Relaxed structures from a DFT study of CH3CHCH2 adsorbed on Al-terminated RuAl(100)

They can include metastable forms and reference structures, such as a clean host or a free molecule. Learned potentials proposed many of the starting structures, and made any amorphous part.

A slab (Al48C3H6Ru36), relaxed in rev-vdW-DF2 with the first 48 atoms held:
93
Lattice="10.7907 0 0 -4.1503 9.9606 0 0 0 25" pbc="T T F"
Al 0 0 6
Al 4.15 0.83 6
Al 8.3 1.66 6
Al 1.66 2.49 6
Al 5.81 3.32 6
Al -0.83 4.15 6
Al 3.32 4.98 6
Al 7.471 5.81 6
Al 0.83 6.64 6
Al 4.98 7.471 6
Al -1.66 8.3 6
Al 2.49 9.131 6
Ru 2.075 0.415 7.496
Ru 6.225 1.245 7.496
Ru -0.415 2.075 7.496
Ru 3.735 2.905 7.496
Ru 7.886 3.735 7.496
Ru 1.245 4.565 7.496
Ru 5.395 5.395 7.496
Ru -1.245 6.225 7.496
Ru 2.905 7.056 7.496
Ru 7.055 7.886 7.496
Ru 0.415 8.716 7.496
Ru 4.565 9.546 7.496
Al 0 0 8.993
Al 4.15 0.83 8.993
Al 8.3 1.66 8.993
Al 1.66 2.49 8.993
Al 5.81 3.32 8.993
Al -0.83 4.15 8.993
Al 3.32 4.98 8.993
Al 7.471 5.81 8.993
Al 0.83 6.64 8.993
Al 4.98 7.471 8.993
Al -1.66 8.3 8.993
Al 2.49 9.131 8.993
Ru 2.075 0.415 10.489
Ru 6.225 1.245 10.489
Ru -0.415 2.075 10.489
Ru 3.735 2.905 10.489
Ru 7.886 3.735 10.489
Ru 1.245 4.565 10.489
Ru 5.395 5.395 10.489
Ru -1.245 6.225 10.489
Ru 2.905 7.056 10.489
Ru 7.055 7.886 10.489
Ru 0.415 8.716 10.489
Ru 4.565 9.546 10.489
Al 0.012 0.004 11.975
Al 4.147 0.822 11.988
Al 8.306 1.662 11.972
Al 1.655 2.49 11.972
Al 5.816 3.326 11.987
Al -0.843 4.146 11.976
Al 3.319 4.985 11.971
Al 7.467 5.805 11.975
Al 0.829 6.652 11.975
Al 4.981 7.458 11.974
Al -1.657 8.306 11.974
Al 2.491 9.127 11.972
Ru 2.104 0.426 13.545
Ru 6.211 1.257 13.491
Ru -0.414 2.076 13.534
Ru 3.75 2.895 13.483
Ru 7.854 3.726 13.55
Ru 1.23 4.574 13.526
Ru 5.399 5.365 13.545
Ru -1.249 6.228 13.522
Ru 2.905 7.056 13.532
Ru 7.059 7.883 13.523
Ru 0.412 8.744 13.545
Ru 4.58 9.536 13.525
Al 0.026 0.006 14.793
Al 8.272 1.648 14.779
Al 1.692 2.503 14.788
Al -0.855 4.145 14.794
Al 3.321 4.946 14.775
Al 7.465 5.804 14.803
Al 0.825 6.663 14.793
Al 4.985 7.444 14.793
Al -1.656 8.309 14.8
Al 2.489 9.164 14.78
Al 4.183 0.877 15.056
Al 5.775 3.275 15.075
C 4.471 1.457 16.994
C 5.362 2.739 16.986
H 2.53 2.436 17.254
H 5.025 0.633 17.486
H 4.831 3.567 17.497
H 6.29 2.582 17.566
H 2.558 0.748 17.819
C 3.165 1.667 17.755
H 3.326 2.045 18.782

A slab (Al48C3H6Ru36), relaxed in rev-vdW-DF2 with the first 48 atoms held:
93
Lattice="10.7907 0 0 -4.1503 9.9606 0 0 0 25" pbc="T T F"
Al 0 0 6
Al 4.15 0.83 6
Al 8.3 1.66 6
Al 1.66 2.49 6
Al 5.81 3.32 6
Al -0.83 4.15 6
Al 3.32 4.98 6
Al 7.471 5.81 6
Al 0.83 6.64 6
Al 4.98 7.471 6
Al -1.66 8.3 6
Al 2.49 9.131 6
Ru 2.075 0.415 7.496
Ru 6.225 1.245 7.496
Ru -0.415 2.075 7.496
Ru 3.735 2.905 7.496
Ru 7.886 3.735 7.496
Ru 1.245 4.565 7.496
Ru 5.395 5.395 7.496
Ru -1.245 6.225 7.496
Ru 2.905 7.056 7.496
Ru 7.055 7.886 7.496
Ru 0.415 8.716 7.496
Ru 4.565 9.546 7.496
Al 0 0 8.993
Al 4.15 0.83 8.993
Al 8.3 1.66 8.993
Al 1.66 2.49 8.993
Al 5.81 3.32 8.993
Al -0.83 4.15 8.993
Al 3.32 4.98 8.993
Al 7.471 5.81 8.993
Al 0.83 6.64 8.993
Al 4.98 7.471 8.993
Al -1.66 8.3 8.993
Al 2.49 9.131 8.993
Ru 2.075 0.415 10.489
Ru 6.225 1.245 10.489
Ru -0.415 2.075 10.489
Ru 3.735 2.905 10.489
Ru 7.886 3.735 10.489
Ru 1.245 4.565 10.489
Ru 5.395 5.395 10.489
Ru -1.245 6.225 10.489
Ru 2.905 7.056 10.489
Ru 7.055 7.886 10.489
Ru 0.415 8.716 10.489
Ru 4.565 9.546 10.489
Al 0.005 0 11.972
Al 4.145 0.829 11.972
Al 8.304 1.668 11.988
Al 1.648 2.486 11.975
Al 5.809 3.324 11.972
Al -0.833 4.145 11.974
Al 3.319 4.993 11.974
Al 7.472 5.798 11.974
Al 0.833 6.646 11.975
Al 4.982 7.466 11.971
Al -1.647 8.305 11.976
Al 2.485 9.124 11.987
Ru 2.073 0.414 13.535
Ru 6.24 1.234 13.491
Ru -0.444 2.064 13.546
Ru 3.721 2.915 13.525
Ru 7.888 3.707 13.545
Ru 1.242 4.568 13.523
Ru 5.395 5.395 13.532
Ru -1.241 6.223 13.522
Ru 2.902 7.086 13.545
Ru 7.07 7.877 13.526
Ru 0.446 8.724 13.55
Ru 4.55 9.556 13.483
Al 4.179 0.842 14.778
Al 1.634 2.484 14.793
Al 5.811 3.286 14.78
Al -0.835 4.142 14.8
Al 3.316 5.006 14.793
Al 7.475 5.788 14.793
Al 0.835 6.647 14.803
Al 4.979 7.505 14.775
Al -1.635 8.306 14.794
Al 6.608 9.948 14.788
Al 8.268 1.614 15.057
Al 2.527 9.175 15.075
C 7.988 1.029 16.995
C 2.919 9.726 16.988
H 9.909 -0.001 17.217
H 7.463 1.86 17.506
H 3.411 8.898 17.534
H 1.977 9.921 17.532
C 9.301 0.78 17.733
H 9.93 1.684 17.797
H 9.147 0.395 18.759

A slab (Al48C3H6Ru36), relaxed in rev-vdW-DF2 with the first 48 atoms held:
93
Lattice="10.7907 0 0 -4.1503 9.9606 0 0 0 25" pbc="T T F"
Al 0 0 6
Al 4.15 0.83 6
Al 8.3 1.66 6
Al 1.66 2.49 6
Al 5.81 3.32 6
Al -0.83 4.15 6
Al 3.32 4.98 6
Al 7.471 5.81 6
Al 0.83 6.64 6
Al 4.98 7.471 6
Al -1.66 8.3 6
Al 2.49 9.131 6
Ru 2.075 0.415 7.496
Ru 6.225 1.245 7.496
Ru -0.415 2.075 7.496
Ru 3.735 2.905 7.496
Ru 7.886 3.735 7.496
Ru 1.245 4.565 7.496
Ru 5.395 5.395 7.496
Ru -1.245 6.225 7.496
Ru 2.905 7.056 7.496
Ru 7.055 7.886 7.496
Ru 0.415 8.716 7.496
Ru 4.565 9.546 7.496
Al 0 0 8.993
Al 4.15 0.83 8.993
Al 8.3 1.66 8.993
Al 1.66 2.49 8.993
Al 5.81 3.32 8.993
Al -0.83 4.15 8.993
Al 3.32 4.98 8.993
Al 7.471 5.81 8.993
Al 0.83 6.64 8.993
Al 4.98 7.471 8.993
Al -1.66 8.3 8.993
Al 2.49 9.131 8.993
Ru 2.075 0.415 10.489
Ru 6.225 1.245 10.489
Ru -0.415 2.075 10.489
Ru 3.735 2.905 10.489
Ru 7.886 3.735 10.489
Ru 1.245 4.565 10.489
Ru 5.395 5.395 10.489
Ru -1.245 6.225 10.489
Ru 2.905 7.056 10.489
Ru 7.055 7.886 10.489
Ru 0.415 8.716 10.489
Ru 4.565 9.546 10.489
Al 4.162 0.834 11.975
Al 8.297 1.652 11.988
Al 1.665 2.491 11.972
Al 5.805 3.32 11.972
Al -0.825 4.157 11.987
Al 3.307 4.976 11.975
Al 7.469 5.815 11.971
Al 0.827 6.635 11.975
Al 4.979 7.483 11.975
Al -1.659 8.288 11.975
Al 2.494 9.136 11.974
Al -4.149 9.957 11.972
Ru 2.09 0.405 13.526
Ru 6.254 1.256 13.545
Ru -0.43 2.087 13.491
Ru 3.736 2.906 13.534
Ru 7.9 3.725 13.483
Ru 1.215 4.557 13.549
Ru 5.38 5.404 13.526
Ru -1.242 6.195 13.545
Ru 2.901 7.058 13.522
Ru 7.055 7.886 13.532
Ru 0.418 8.713 13.523
Ru 4.562 9.575 13.546
Al -0.001 0.034 14.78
Al 4.176 0.836 14.793
Al 1.631 2.478 14.78
Al 5.842 3.333 14.787
Al 3.295 4.975 14.793
Al 7.472 5.776 14.775
Al 0.824 6.634 14.803
Al 4.975 7.494 14.793
Al -1.655 8.274 14.792
Al 2.494 9.139 14.8
Al 8.332 1.71 15.057
Al -0.861 4.106 15.074
C 8.644 2.277 16.993
C -1.311 3.594 16.983
H 6.675 3.166 17.344
H 9.254 1.47 17.445
H 8.88 4.414 17.425
H -0.414 3.505 17.623
C 7.357 2.414 17.805
H 6.791 1.47 17.868
H 7.541 2.774 18.835
